Relaxed structures from a DFT study of Mo substituting for Ru at the Σ3 (112)[1-10] symmetric tilt grain boundary in CsCl-type RuAl

They can include metastable forms and reference structures, such as a clean host or a free molecule. Learned potentials proposed many of the starting structures, and made any amorphous part.

A slab (Al88MoRu87, net moment 3.7 μB), relaxed in r2SCAN with the first 24 atoms held:
176
Lattice="8.4373 5.1668 0 -8.4373 5.1668 0 0 0 38.54" pbc="T T F"
Al -1.054 2.571 17.3
Al 3.165 2.571 17.3
Al -1.054 7.738 17.3
Al 3.165 7.738 17.3
Ru -5.272 5.135 17.399
Ru -1.054 5.135 17.399
Ru 3.165 5.136 17.399
Ru 7.383 5.135 17.399
Al 1.055 0.956 18.665
Ru -3.163 3.521 18.657
Ru 1.055 3.522 18.657
Ru 5.274 3.521 18.657
Al -3.163 6.123 18.665
Al 1.055 6.123 18.665
Al 5.274 6.123 18.665
Ru 1.055 8.688 18.657
Ru -5.272 5.139 19.915
Ru -1.054 5.139 19.915
Ru 3.165 5.139 19.915
Ru 7.383 5.139 19.915
Al -1.054 2.576 20.02
Al 3.165 2.576 20.02
Al -1.054 7.743 20.02
Al 3.165 7.743 20.02
Al 1.01 2.395 6.475
Ru -3.162 5.278 6.451
Al 1.098 7.561 6.475
Al -3.164 2.797 6.586
Ru -7.403 5.021 6.578
Ru 1.081 5.02 6.576
Al -3.164 7.823 6.594
Ru -5.322 3.517 7.538
Ru -1.007 3.516 7.538
Ru 3.086 3.497 7.544
Ru -0.977 8.665 7.545
Al -1.078 0.934 7.663
Al -5.227 6.079 7.66
Al -1.096 6.079 7.66
Al 3.189 6.102 7.664
Al 5.274 4.337 8.794
Al -3.163 4.366 8.841
Ru 5.274 6.922 8.823
Ru 1.06 1.684 8.863
Ru -3.162 6.943 8.903
Ru 1.052 6.851 8.864
Al 1.042 4.271 8.954
Al 1.067 9.439 8.955
Al -1.041 2.606 10.024
Al 3.152 2.612 10.036
Ru 3.186 5.18 10.041
Ru 7.36 5.181 10.042
Al -1.04 7.779 10.036
Al 3.153 7.772 10.025
Ru -5.266 5.181 10.08
Ru -1.061 5.182 10.08
Al 1.042 0.842 11.296
Ru -3.164 3.448 11.269
Ru 1.052 3.421 11.307
Ru 5.274 3.454 11.259
Al -3.163 6.032 11.307
Al 1.069 6.009 11.296
Al 5.273 6.03 11.286
Ru 1.057 8.588 11.306
Ru -1.06 1.732 12.48
Al -5.269 4.313 12.502
Al -1.059 4.314 12.502
Al 3.169 4.32 12.483
Ru -5.279 6.897 12.482
Ru -1.048 6.898 12.483
Ru 3.17 6.899 12.481
Al -1.06 9.487 12.484
Al -3.164 2.575 13.726
Al 1.05 2.563 13.744
Ru -7.386 5.155 13.729
Ru -3.165 5.162 13.728
Ru 1.057 5.155 13.729
Ru 5.273 5.161 13.726
Al -3.163 7.739 13.719
Al 1.059 7.73 13.744
Al -1.057 0.875 14.909
Ru -5.273 3.449 14.926
Ru -1.054 3.449 14.927
Ru 3.166 3.449 14.917
Al -5.276 6.04 14.91
Al -1.055 6.04 14.909
Al 3.163 6.041 14.909
Ru -1.056 8.617 14.918
Al -3.165 4.267 16.14
Al 1.057 4.267 16.141
Al 5.273 4.266 16.14
Al 1.052 9.434 16.141
Ru 1.054 1.68 16.207
Ru -3.165 6.845 16.199
Ru 1.054 6.847 16.207
Ru 5.272 6.847 16.204
Ru 1.053 1.69 21.119
Ru -3.165 6.853 21.116
Ru 1.054 6.856 21.12
Ru 5.272 6.855 21.118
Al -3.164 4.274 21.177
Al 1.053 4.277 21.176
Al 5.272 4.276 21.178
Al 1.055 9.444 21.176
Al -1.057 0.878 22.403
Ru -5.274 3.457 22.396
Ru -1.055 3.457 22.396
Ru 3.16 3.458 22.394
Al -5.274 6.045 22.402
Al -1.058 6.045 22.402
Al 3.163 6.044 22.402
Ru -1.052 8.624 22.394
Al -3.163 2.582 23.593
Al 1.054 2.585 23.595
Ru -7.381 5.173 23.594
Ru -3.164 5.167 23.594
Ru 1.052 5.173 23.594
Ru 5.273 5.172 23.597
Al -3.164 7.744 23.571
Al 1.055 7.752 23.595
Ru -1.055 1.738 24.828
Al -5.274 4.32 24.828
Al -1.054 4.32 24.828
Al 3.157 4.321 24.819
Ru -5.272 6.904 24.825
Ru -1.055 6.904 24.825
Ru 3.166 6.905 24.827
Al -1.047 9.488 24.819
Al 1.062 0.866 26.032
Ru -3.163 3.442 26.048
Ru 5.274 3.433 26.008
Al -3.163 6.019 26.029
Al 1.05 6.033 26.032
Al 5.274 6.028 26.04
Ru 1.054 3.446 26.055
Ru 1.057 8.613 26.055
Ru 3.15 5.172 27.244
Ru 7.4 5.172 27.244
Al -1.058 2.59 27.265
Al 3.169 2.593 27.257
Ru -5.273 5.17 27.259
Ru -1.052 5.17 27.26
Al -1.057 7.759 27.257
Al 3.17 7.756 27.264
Al 5.275 4.298 28.378
Ru 1.059 1.752 28.469
Al -3.162 4.338 28.51
Al 1.061 4.345 28.53
Ru -3.163 6.892 28.457
Ru 1.053 6.919 28.47
Ru 5.274 6.896 28.501
Al 1.053 9.511 28.53
Al -1.025 0.875 29.63
Al 3.138 6.042 29.63
Ru -5.269 3.462 29.698
Ru -1.056 3.463 29.7
Ru 3.197 3.483 29.687
Al -5.284 6.046 29.653
Al -1.041 6.047 29.654
Ru -1.085 8.651 29.687
Al -3.163 2.73 30.87
Al 1.097 2.679 30.875
Ru 5.275 5.173 30.892
Al -3.161 7.793 30.882
Al 1.017 7.846 30.876
Ru -3.164 5.304 31.017
Ru -7.391 5.272 31.052
Ru 1.064 5.272 31.053
Ru -5.275 6.808 32.026
Ru -1.048 6.807 32.027
Ru -1.102 1.657 32.08
Al -5.263 4.22 32.062
Al -1.065 4.222 32.064
Al 3.153 4.206 32.104
Ru 3.214 6.822 32.079
Al -1.041 9.373 32.103
Mo 5.276 6.217 33.003

A slab (Al88MoRu87, net moment 5.2 μB), relaxed in r2SCAN with the first 24 atoms held:
176
Lattice="8.4373 5.1668 0 -8.4373 5.1668 0 0 0 38.54" pbc="T T F"
Al -1.054 2.571 17.3
Al 3.165 2.571 17.3
Al -1.054 7.738 17.3
Al 3.165 7.738 17.3
Ru -5.272 5.135 17.399
Ru -1.054 5.135 17.399
Ru 3.165 5.136 17.399
Ru 7.383 5.135 17.399
Al 1.055 0.956 18.665
Ru -3.163 3.521 18.657
Ru 1.055 3.522 18.657
Ru 5.274 3.521 18.657
Al -3.163 6.123 18.665
Al 1.055 6.123 18.665
Al 5.274 6.123 18.665
Ru 1.055 8.688 18.657
Ru -5.272 5.139 19.915
Ru -1.054 5.139 19.915
Ru 3.165 5.139 19.915
Ru 7.383 5.139 19.915
Al -1.054 2.576 20.02
Al 3.165 2.576 20.02
Al -1.054 7.743 20.02
Al 3.165 7.743 20.02
Al -3.163 2.697 6.371
Al 1.15 2.547 6.504
Ru -7.299 5.119 6.469
Ru -3.162 5.142 6.468
Ru 0.977 5.12 6.469
Al -3.163 7.572 6.474
Al 0.961 7.714 6.504
Mo 5.274 5.114 6.729
Ru -5.296 3.506 7.537
Ru -1.03 3.506 7.539
Ru 3.288 3.619 7.499
Ru -1.177 8.786 7.498
Al -0.822 0.974 7.64
Al -5.248 6.089 7.637
Al -1.076 6.088 7.637
Al 2.934 6.142 7.642
Ru 5.275 6.686 8.585
Al -3.163 4.269 8.842
Ru 1.128 1.778 8.886
Al 1.052 4.342 8.861
Ru -3.162 6.867 8.87
Ru 0.983 6.945 8.886
Al 1.061 9.508 8.861
Al 5.276 4.16 9.102
Al -1.063 2.602 9.995
Ru 3.17 5.198 10.041
Ru 7.38 5.199 10.041
Al 3.177 7.768 9.995
Al 3.192 2.613 10.058
Ru -5.261 5.171 10.057
Ru -1.064 5.172 10.057
Al -1.08 7.781 10.059
Al 1.062 0.851 11.295
Ru -3.163 3.414 11.254
Ru 1.053 3.439 11.27
Al -3.162 6.001 11.299
Al 1.053 6.017 11.295
Al 5.276 6.022 11.279
Ru 1.058 8.605 11.271
Ru 5.273 3.417 11.381
Ru -1.056 1.733 12.466
Al -5.271 4.312 12.486
Al -1.055 4.311 12.486
Al 3.141 4.326 12.49
Ru -5.27 6.893 12.489
Ru -1.054 6.893 12.489
Ru 3.17 6.901 12.466
Al -1.032 9.492 12.489
Al -3.162 2.563 13.726
Al 1.051 2.571 13.724
Ru -7.378 5.16 13.731
Ru -3.164 5.151 13.729
Ru 1.05 5.16 13.732
Ru 5.273 5.156 13.724
Al 1.062 7.737 13.724
Al -3.162 7.718 13.778
Al -1.057 0.878 14.901
Ru -5.271 3.45 14.921
Ru -1.055 3.45 14.921
Ru 3.159 3.453 14.922
Al -5.273 6.04 14.913
Al -1.059 6.04 14.914
Al 3.164 6.044 14.901
Ru -1.048 8.621 14.922
Al -3.164 4.265 16.14
Al 1.052 4.267 16.143
Al 5.273 4.267 16.139
Al 1.058 9.434 16.143
Ru 1.052 1.681 16.203
Ru -3.165 6.844 16.211
Ru 1.055 6.848 16.203
Ru 5.273 6.846 16.205
Ru 1.054 1.69 21.119
Ru -3.165 6.856 21.119
Ru 1.054 6.856 21.119
Ru 5.272 6.856 21.119
Al -3.164 4.277 21.177
Al 1.054 4.277 21.177
Al 5.273 4.277 21.177
Al 1.054 9.443 21.177
Al -1.056 0.877 22.4
Ru -5.273 3.457 22.396
Ru -1.055 3.457 22.396
Ru 3.164 3.458 22.395
Al -5.275 6.044 22.4
Al -1.056 6.044 22.4
Al 3.163 6.044 22.4
Ru -1.055 8.624 22.395
Al -3.164 2.584 23.592
Al 1.055 2.584 23.592
Ru -7.383 5.172 23.595
Ru -3.164 5.172 23.595
Ru 1.054 5.172 23.595
Ru 5.273 5.172 23.595
Al -3.164 7.751 23.592
Al 1.055 7.75 23.592
Ru -1.054 1.735 24.824
Al -5.273 4.318 24.824
Al -1.054 4.318 24.824
Al 3.164 4.318 24.824
Ru -5.272 6.902 24.824
Ru -1.054 6.902 24.824
Ru 3.165 6.902 24.824
Al -1.054 9.485 24.824
Al 1.056 0.861 26.032
Ru -3.163 3.444 26.049
Ru 1.056 3.444 26.049
Ru 5.274 3.443 26.049
Al -3.163 6.028 26.032
Al 1.056 6.028 26.032
Al 5.275 6.028 26.032
Ru 1.056 8.61 26.049
Al -1.053 2.589 27.251
Al 3.165 2.589 27.251
Ru -5.272 5.167 27.255
Ru -1.053 5.167 27.255
Ru 3.165 5.167 27.255
Ru 7.384 5.167 27.255
Al -1.053 7.756 27.251
Al 3.165 7.756 27.251
Ru 1.056 1.743 28.466
Al -3.162 4.339 28.51
Al 1.057 4.338 28.51
Al 5.275 4.339 28.51
Ru -3.163 6.909 28.466
Ru 1.056 6.909 28.466
Ru 5.274 6.909 28.466
Al 1.057 9.505 28.51
Al -1.054 0.859 29.638
Al -5.272 6.026 29.638
Al -1.054 6.026 29.638
Al 3.165 6.026 29.638
Ru -5.272 3.454 29.677
Ru -1.053 3.454 29.677
Ru 3.165 3.454 29.677
Ru -1.053 8.62 29.677
Al -3.162 2.675 30.885
Al 1.056 2.675 30.885
Al -3.162 7.842 30.885
Al 1.056 7.842 30.885
Ru -7.383 5.277 31.017
Ru -3.165 5.277 31.017
Ru 1.054 5.277 31.017
Ru 5.273 5.277 31.017
Ru -1.053 1.644 32.009
Al -5.274 4.206 32.042
Al -1.056 4.206 32.042
Al 3.163 4.206 32.042
Ru -5.272 6.811 32.009
Ru -1.053 6.811 32.009
Ru 3.165 6.811 32.009
Al -1.056 9.372 32.042
